Relaxed structures from a DFT study of Ru(CH2CHCHCH2) adsorbed on Ru(10-15)

They can include metastable forms and reference structures, such as a clean host or a free molecule. Learned potentials proposed many of the starting structures, and made any amorphous part.

A slab (C4H6Ru81), relaxed in rev-vdW-DF2 with the first 40 atoms held:
91
Lattice="12.5651 0 0 -1.1695 10.7792 0 0 0 22.5" pbc="T T F"
Ru 6.883 0.747 6
Ru 6.591 3.442 6
Ru 6.299 6.136 6
Ru 6.006 8.831 6
Ru 0.308 0.034 6.134
Ru 0.016 2.728 6.134
Ru -0.276 5.423 6.134
Ru -0.569 8.118 6.134
Ru 4.544 1.856 6.804
Ru 4.252 4.551 6.804
Ru 3.96 7.246 6.804
Ru 3.667 9.941 6.804
Ru 10.535 1.143 6.937
Ru 10.242 3.838 6.937
Ru 9.95 6.533 6.937
Ru 9.657 9.227 6.937
Ru 2.498 0.271 7.607
Ru 2.205 2.966 7.607
Ru 1.913 5.661 7.607
Ru 1.621 8.355 7.607
Ru 8.196 2.252 7.741
Ru 7.903 4.947 7.741
Ru 7.611 7.642 7.741
Ru 7.318 10.337 7.741
Ru 0.159 1.381 8.411
Ru -0.134 4.075 8.411
Ru -0.426 6.77 8.411
Ru -0.718 9.465 8.411
Ru 6.149 0.667 8.544
Ru 5.857 3.362 8.544
Ru 5.564 6.057 8.544
Ru 5.272 8.752 8.544
Ru 10.385 2.49 9.214
Ru 10.092 5.185 9.214
Ru 9.8 7.88 9.214
Ru 9.508 10.574 9.214
Ru 3.81 1.777 9.348
Ru 3.518 4.471 9.348
Ru 3.225 7.166 9.348
Ru 2.933 9.861 9.348
Ru 8.339 0.904 10.019
Ru 8.044 3.604 10.002
Ru 7.764 6.294 10.007
Ru 7.462 8.98 10.006
Ru 1.765 0.195 10.13
Ru 1.47 2.879 10.123
Ru 1.186 5.585 10.114
Ru 0.892 8.274 10.116
Ru 6.002 2.014 10.791
Ru 5.706 4.713 10.802
Ru 5.414 7.401 10.803
Ru 5.131 10.102 10.796
Ru 11.98 1.29 10.919
Ru 11.688 3.989 10.951
Ru 11.385 6.693 10.956
Ru 11.095 9.39 10.95
Ru 3.349 5.821 11.641
Ru 3.051 8.511 11.643
Ru 3.915 0.433 11.651
Ru 9.63 2.464 11.724
Ru 3.635 3.117 11.65
Ru 9.331 5.101 11.727
Ru 9.042 7.79 11.736
Ru 8.758 10.422 11.736
Ru 1.562 1.538 12.336
Ru 1.338 4.255 12.314
Ru 0.993 6.927 12.326
Ru 0.725 9.601 12.331
Ru 7.537 0.807 12.538
Ru 7.249 3.522 12.478
Ru 6.971 6.205 12.472
Ru 6.667 8.899 12.482
Ru 11.816 2.732 13.139
Ru 11.657 5.342 13.114
Ru 11.322 8.07 13.098
Ru 10.933 10.735 13.108
Ru 5.321 1.938 13.232
Ru 5.022 4.637 13.233
Ru 4.731 7.327 13.237
Ru 4.432 10.026 13.232
Ru 9.88 1.041 13.821
H 9.71 3.458 15.106
C 11.845 3.754 15.053
C 10.667 2.94 15.239
H 11.652 4.863 15.162
H 0.208 3.481 15.565
C 10.594 1.613 15.793
C 9.314 0.97 15.875
H 8.409 1.573 16
H 11.508 1.126 16.142
H 8.088 10.744 16.297

A slab (C4H6Ru81), relaxed in rev-vdW-DF2 with the first 40 atoms held:
91
Lattice="12.5651 0 0 -1.1695 10.7792 0 0 0 22.5" pbc="T T F"
Ru 6.883 0.747 6
Ru 6.591 3.442 6
Ru 6.299 6.136 6
Ru 6.006 8.831 6
Ru 0.308 0.034 6.134
Ru 0.016 2.728 6.134
Ru -0.276 5.423 6.134
Ru -0.569 8.118 6.134
Ru 4.544 1.856 6.804
Ru 4.252 4.551 6.804
Ru 3.96 7.246 6.804
Ru 3.667 9.941 6.804
Ru 10.535 1.143 6.937
Ru 10.242 3.838 6.937
Ru 9.95 6.533 6.937
Ru 9.657 9.227 6.937
Ru 2.498 0.271 7.607
Ru 2.205 2.966 7.607
Ru 1.913 5.661 7.607
Ru 1.621 8.355 7.607
Ru 8.196 2.252 7.741
Ru 7.903 4.947 7.741
Ru 7.611 7.642 7.741
Ru 7.318 10.337 7.741
Ru 0.159 1.381 8.411
Ru -0.134 4.075 8.411
Ru -0.426 6.77 8.411
Ru -0.718 9.465 8.411
Ru 6.149 0.667 8.544
Ru 5.857 3.362 8.544
Ru 5.564 6.057 8.544
Ru 5.272 8.752 8.544
Ru 10.385 2.49 9.214
Ru 10.092 5.185 9.214
Ru 9.8 7.88 9.214
Ru 9.508 10.574 9.214
Ru 3.81 1.777 9.348
Ru 3.518 4.471 9.348
Ru 3.225 7.166 9.348
Ru 2.933 9.861 9.348
Ru 8.347 0.906 10.008
Ru 8.05 3.59 10.011
Ru 7.752 6.291 10.01
Ru 7.466 8.995 10.014
Ru 1.77 0.192 10.117
Ru 1.478 2.882 10.12
Ru 1.18 5.582 10.13
Ru 0.88 8.27 10.122
Ru 6 2.009 10.801
Ru 5.713 4.714 10.795
Ru 5.421 7.4 10.792
Ru 5.119 10.104 10.801
Ru 11.966 1.304 10.946
Ru 11.393 6.681 10.936
Ru 11.679 3.997 10.956
Ru 11.099 9.393 10.953
Ru 3.925 0.428 11.646
Ru 3.638 3.123 11.641
Ru 3.338 5.818 11.648
Ru 3.049 8.508 11.649
Ru 9.625 2.395 11.738
Ru 9.349 5.023 11.722
Ru 9.041 7.867 11.716
Ru 8.746 10.495 11.728
Ru 1.568 1.528 12.331
Ru 1.304 4.218 12.332
Ru 0.999 6.914 12.328
Ru 0.743 9.639 12.313
Ru 7.55 0.818 12.474
Ru 7.25 3.505 12.483
Ru 6.662 8.913 12.483
Ru 6.965 6.21 12.566
Ru 11.917 2.662 13.092
Ru 11.524 5.348 13.114
Ru 11.242 8.058 13.15
Ru 11.055 10.738 13.134
Ru 5.312 1.936 13.235
Ru 5.025 4.638 13.236
Ru 4.734 7.328 13.235
Ru 4.434 10.029 13.235
Ru 9.169 6.429 13.772
C 10.925 9.393 15.019
C -0.844 8.201 15.237
H 9.876 9.387 15.332
H -1.108 10.337 15.289
C 11.149 6.898 15.434
H 0.235 8.305 15.382
H 11.88 6.08 15.546
C 9.782 6.603 15.772
H 9.168 7.431 16.156
H 9.606 5.643 16.273

A slab (C4H6Ru81), relaxed in rev-vdW-DF2 with the first 40 atoms held:
91
Lattice="12.5651 0 0 -1.1695 10.7792 0 0 0 22.5" pbc="T T F"
Ru 6.883 0.747 6
Ru 6.591 3.442 6
Ru 6.299 6.136 6
Ru 6.006 8.831 6
Ru 0.308 0.034 6.134
Ru 0.016 2.728 6.134
Ru -0.276 5.423 6.134
Ru -0.569 8.118 6.134
Ru 4.544 1.856 6.804
Ru 4.252 4.551 6.804
Ru 3.96 7.246 6.804
Ru 3.667 9.941 6.804
Ru 10.535 1.143 6.937
Ru 10.242 3.838 6.937
Ru 9.95 6.533 6.937
Ru 9.657 9.227 6.937
Ru 2.498 0.271 7.607
Ru 2.205 2.966 7.607
Ru 1.913 5.661 7.607
Ru 1.621 8.355 7.607
Ru 8.196 2.252 7.741
Ru 7.903 4.947 7.741
Ru 7.611 7.642 7.741
Ru 7.318 10.337 7.741
Ru 0.159 1.381 8.411
Ru -0.134 4.075 8.411
Ru -0.426 6.77 8.411
Ru -0.718 9.465 8.411
Ru 6.149 0.667 8.544
Ru 5.857 3.362 8.544
Ru 5.564 6.057 8.544
Ru 5.272 8.752 8.544
Ru 10.385 2.49 9.214
Ru 10.092 5.185 9.214
Ru 9.8 7.88 9.214
Ru 9.508 10.574 9.214
Ru 3.81 1.777 9.348
Ru 3.518 4.471 9.348
Ru 3.225 7.166 9.348
Ru 2.933 9.861 9.348
Ru 8.34 0.905 10.02
Ru 8.044 3.606 10.003
Ru 7.763 6.293 10.007
Ru 7.459 8.978 10.001
Ru 1.767 0.194 10.129
Ru 1.471 2.882 10.12
Ru 1.188 5.583 10.117
Ru 0.895 8.276 10.11
Ru 6.001 2.016 10.79
Ru 5.706 4.713 10.803
Ru 5.413 7.401 10.804
Ru 5.128 10.1 10.792
Ru 11.98 1.302 10.931
Ru 11.38 6.696 10.941
Ru 11.098 9.386 10.944
Ru 11.687 3.98 10.951
Ru 3.922 0.429 11.648
Ru 3.346 5.82 11.644
Ru 3.052 8.508 11.644
Ru 9.628 2.479 11.738
Ru 3.631 3.117 11.651
Ru 9.332 5.101 11.734
Ru 9.039 7.793 11.74
Ru 8.76 10.416 11.729
Ru 1.585 1.521 12.327
Ru 1.313 4.268 12.321
Ru 0.987 6.926 12.321
Ru 0.731 9.6 12.325
Ru 7.523 0.812 12.541
Ru 7.248 3.523 12.48
Ru 6.967 6.209 12.473
Ru 6.667 8.897 12.48
Ru 11.615 5.377 13.079
Ru 11.322 8.062 13.09
Ru 10.945 10.72 13.097
Ru 5.316 1.937 13.232
Ru 11.87 2.67 13.162
Ru 5.017 4.637 13.233
Ru 4.729 7.326 13.238
Ru 4.433 10.024 13.232
Ru 9.855 1.026 13.782
C 0.044 2.825 15.235
H 0.775 2.038 15.444
C 11.231 2.545 15.435
H 0.407 3.837 15.429
H 10.541 3.388 15.55
C 10.703 1.231 15.743
C 9.29 1.002 15.826
H 11.415 0.446 16.025
H 8.614 1.844 16.007
H 8.928 0.037 16.187

A slab (C4H6Ru81), relaxed in rev-vdW-DF2 with the first 40 atoms held:
91
Lattice="12.5651 0 0 -1.1695 10.7792 0 0 0 22.5" pbc="T T F"
Ru 6.883 0.747 6
Ru 6.591 3.442 6
Ru 6.299 6.136 6
Ru 6.006 8.831 6
Ru 0.308 0.034 6.134
Ru 0.016 2.728 6.134
Ru -0.276 5.423 6.134
Ru -0.569 8.118 6.134
Ru 4.544 1.856 6.804
Ru 4.252 4.551 6.804
Ru 3.96 7.246 6.804
Ru 3.667 9.941 6.804
Ru 10.535 1.143 6.937
Ru 10.242 3.838 6.937
Ru 9.95 6.533 6.937
Ru 9.657 9.227 6.937
Ru 2.498 0.271 7.607
Ru 2.205 2.966 7.607
Ru 1.913 5.661 7.607
Ru 1.621 8.355 7.607
Ru 8.196 2.252 7.741
Ru 7.903 4.947 7.741
Ru 7.611 7.642 7.741
Ru 7.318 10.337 7.741
Ru 0.159 1.381 8.411
Ru -0.134 4.075 8.411
Ru -0.426 6.77 8.411
Ru -0.718 9.465 8.411
Ru 6.149 0.667 8.544
Ru 5.857 3.362 8.544
Ru 5.564 6.057 8.544
Ru 5.272 8.752 8.544
Ru 10.385 2.49 9.214
Ru 10.092 5.185 9.214
Ru 9.8 7.88 9.214
Ru 9.508 10.574 9.214
Ru 3.81 1.777 9.348
Ru 3.518 4.471 9.348
Ru 3.225 7.166 9.348
Ru 2.933 9.861 9.348
Ru 8.35 0.904 10.007
Ru 8.044 3.598 10.003
Ru 7.755 6.294 10.009
Ru 7.467 8.992 10.006
Ru 1.77 0.196 10.112
Ru 1.474 2.886 10.111
Ru 1.178 5.583 10.124
Ru 0.889 8.275 10.118
Ru 5.995 2.012 10.798
Ru 5.721 4.71 10.797
Ru 5.428 7.403 10.802
Ru 5.12 10.098 10.799
Ru 11.966 1.3 10.942
Ru 11.683 4.001 10.944
Ru 11.394 6.692 10.934
Ru 11.1 9.385 10.937
Ru 3.93 0.427 11.649
Ru 3.627 3.11 11.642
Ru 3.322 5.82 11.632
Ru 9.62 2.411 11.737
Ru 9.353 5.039 11.735
Ru 3.045 8.511 11.653
Ru 8.747 10.491 11.741
Ru 9.04 7.846 11.751
Ru 1.568 1.534 12.326
Ru 1.309 4.211 12.331
Ru 0.991 6.926 12.333
Ru 0.723 9.644 12.327
Ru 7.548 0.817 12.469
Ru 7.262 3.47 12.466
Ru 6.676 8.937 12.467
Ru 6.93 6.192 12.61
Ru 11.894 2.669 13.087
Ru 11.555 5.361 13.102
Ru 11.274 8.048 13.098
Ru 11.023 10.728 13.084
Ru 5.313 1.926 13.232
Ru 4.964 4.612 13.232
Ru 4.685 7.356 13.24
Ru 4.431 10.038 13.231
Ru 9.303 6.514 13.816
C 6.171 6.045 14.676
H 5.618 5.108 15.043
H 5.635 6.942 15.112
C 7.56 5.956 15.178
H 7.902 4.936 15.395
C 8.328 7.042 15.685
H 7.896 8.048 15.663
C 9.719 6.869 15.943
H 10.09 5.9 16.294
H 10.303 7.73 16.269

A slab (C4H6Ru81), relaxed in rev-vdW-DF2 with the first 40 atoms held:
91
Lattice="12.5651 0 0 -1.1695 10.7792 0 0 0 22.5" pbc="T T F"
Ru 6.883 0.747 6
Ru 6.591 3.442 6
Ru 6.299 6.136 6
Ru 6.006 8.831 6
Ru 0.308 0.034 6.134
Ru 0.016 2.728 6.134
Ru -0.276 5.423 6.134
Ru -0.569 8.118 6.134
Ru 4.544 1.856 6.804
Ru 4.252 4.551 6.804
Ru 3.96 7.246 6.804
Ru 3.667 9.941 6.804
Ru 10.535 1.143 6.937
Ru 10.242 3.838 6.937
Ru 9.95 6.533 6.937
Ru 9.657 9.227 6.937
Ru 2.498 0.271 7.607
Ru 2.205 2.966 7.607
Ru 1.913 5.661 7.607
Ru 1.621 8.355 7.607
Ru 8.196 2.252 7.741
Ru 7.903 4.947 7.741
Ru 7.611 7.642 7.741
Ru 7.318 10.337 7.741
Ru 0.159 1.381 8.411
Ru -0.134 4.075 8.411
Ru -0.426 6.77 8.411
Ru -0.718 9.465 8.411
Ru 6.149 0.667 8.544
Ru 5.857 3.362 8.544
Ru 5.564 6.057 8.544
Ru 5.272 8.752 8.544
Ru 10.385 2.49 9.214
Ru 10.092 5.185 9.214
Ru 9.8 7.88 9.214
Ru 9.508 10.574 9.214
Ru 3.81 1.777 9.348
Ru 3.518 4.471 9.348
Ru 3.225 7.166 9.348
Ru 2.933 9.861 9.348
Ru 8.342 0.91 10.009
Ru 8.056 3.597 10.008
Ru 7.756 6.284 10.009
Ru 7.461 8.989 10.009
Ru 1.76 0.191 10.129
Ru 1.477 2.886 10.123
Ru 1.188 5.578 10.116
Ru 0.887 8.279 10.13
Ru 5.997 2.018 10.8
Ru 5.706 4.703 10.8
Ru 5.423 7.409 10.796
Ru 5.125 10.094 10.792
Ru 11.977 1.299 10.928
Ru 11.674 4.006 10.931
Ru 11.099 9.383 10.935
Ru 11.385 6.693 10.95
Ru 3.628 3.118 11.649
Ru 3.345 5.816 11.644
Ru 3.044 8.512 11.646
Ru 3.927 0.417 11.652
Ru 9.626 2.411 11.731
Ru 9.332 5.09 11.738
Ru 9.052 7.716 11.711
Ru 8.754 10.559 11.723
Ru 1.609 1.553 12.336
Ru 1.28 4.244 12.32
Ru 1.004 6.917 12.333
Ru 0.702 9.59 12.331
Ru 7.542 0.827 12.479
Ru 7.26 3.513 12.473
Ru 6.958 6.199 12.483
Ru 6.69 8.899 12.549
Ru 11.895 2.693 13.111
Ru 11.616 5.353 13.088
Ru 11.214 8.036 13.1
Ru 5.313 1.94 13.233
Ru 5.02 4.625 13.235
Ru 4.734 7.331 13.233
Ru 4.449 10.021 13.234
Ru 10.944 10.726 13.185
Ru 8.896 9.106 13.802
C 0.439 1.362 14.713
H 1.518 1.558 14.821
H -0.151 2.28 15.043
C 12.546 0.104 15.271
H 10.47 0.708 15.411
C 9.974 10.623 15.435
H -0.457 10.167 15.654
C 9.437 9.355 15.843
H 10.14 8.595 16.203
H 8.473 9.366 16.366

A slab (C4H6Ru81), relaxed in rev-vdW-DF2 with the first 40 atoms held:
91
Lattice="12.5651 0 0 -1.1695 10.7792 0 0 0 22.5" pbc="T T F"
Ru 6.883 0.747 6
Ru 6.591 3.442 6
Ru 6.299 6.136 6
Ru 6.006 8.831 6
Ru 0.308 0.034 6.134
Ru 0.016 2.728 6.134
Ru -0.276 5.423 6.134
Ru -0.569 8.118 6.134
Ru 4.544 1.856 6.804
Ru 4.252 4.551 6.804
Ru 3.96 7.246 6.804
Ru 3.667 9.941 6.804
Ru 10.535 1.143 6.937
Ru 10.242 3.838 6.937
Ru 9.95 6.533 6.937
Ru 9.657 9.227 6.937
Ru 2.498 0.271 7.607
Ru 2.205 2.966 7.607
Ru 1.913 5.661 7.607
Ru 1.621 8.355 7.607
Ru 8.196 2.252 7.741
Ru 7.903 4.947 7.741
Ru 7.611 7.642 7.741
Ru 7.318 10.337 7.741
Ru 0.159 1.381 8.411
Ru -0.134 4.075 8.411
Ru -0.426 6.77 8.411
Ru -0.718 9.465 8.411
Ru 6.149 0.667 8.544
Ru 5.857 3.362 8.544
Ru 5.564 6.057 8.544
Ru 5.272 8.752 8.544
Ru 10.385 2.49 9.214
Ru 10.092 5.185 9.214
Ru 9.8 7.88 9.214
Ru 9.508 10.574 9.214
Ru 3.81 1.777 9.348
Ru 3.518 4.471 9.348
Ru 3.225 7.166 9.348
Ru 2.933 9.861 9.348
Ru 8.337 0.907 10.011
Ru 8.048 3.601 10.012
Ru 7.762 6.295 10.006
Ru 7.463 8.986 10.012
Ru 1.762 0.193 10.134
Ru 1.468 2.882 10.127
Ru 1.184 5.582 10.117
Ru 0.895 8.275 10.119
Ru 6.008 2.012 10.794
Ru 5.706 4.714 10.8
Ru 5.414 7.397 10.802
Ru 5.13 10.105 10.794
Ru 11.984 1.295 10.946
Ru 11.698 3.995 10.927
Ru 11.094 9.382 10.945
Ru 11.387 6.698 10.961
Ru 3.918 0.43 11.649
Ru 3.342 5.817 11.649
Ru 3.055 8.516 11.641
Ru 9.648 2.486 11.732
Ru 3.631 3.116 11.651
Ru 9.338 5.094 11.706
Ru 9.04 7.8 11.723
Ru 8.768 10.411 11.751
Ru 1.563 1.538 12.348
Ru 1.308 4.244 12.327
Ru 1.023 6.937 12.326
Ru 0.713 9.595 12.338
Ru 7.247 3.523 12.484
Ru 6.97 6.207 12.473
Ru 6.66 8.893 12.484
Ru 7.55 0.816 12.563
Ru 11.628 5.353 13.136
Ru 11.341 8.059 13.137
Ru 10.931 10.709 13.107
Ru 5.318 1.94 13.234
Ru 11.833 2.652 13.163
Ru 5.021 4.638 13.232
Ru 4.729 7.324 13.235
Ru 4.439 10.033 13.233
Ru 9.811 1.098 13.759
H 9.651 4.941 14.964
C 10.729 5.122 15.038
C 11.227 6.482 15.053
C 11.171 2.599 15.25
C 11.604 3.988 15.201
H 10.451 7.258 15.198
H 10.085 2.47 15.489
H 0.047 4.187 15.575
H -0.408 6.682 15.591
H 11.803 1.947 15.858
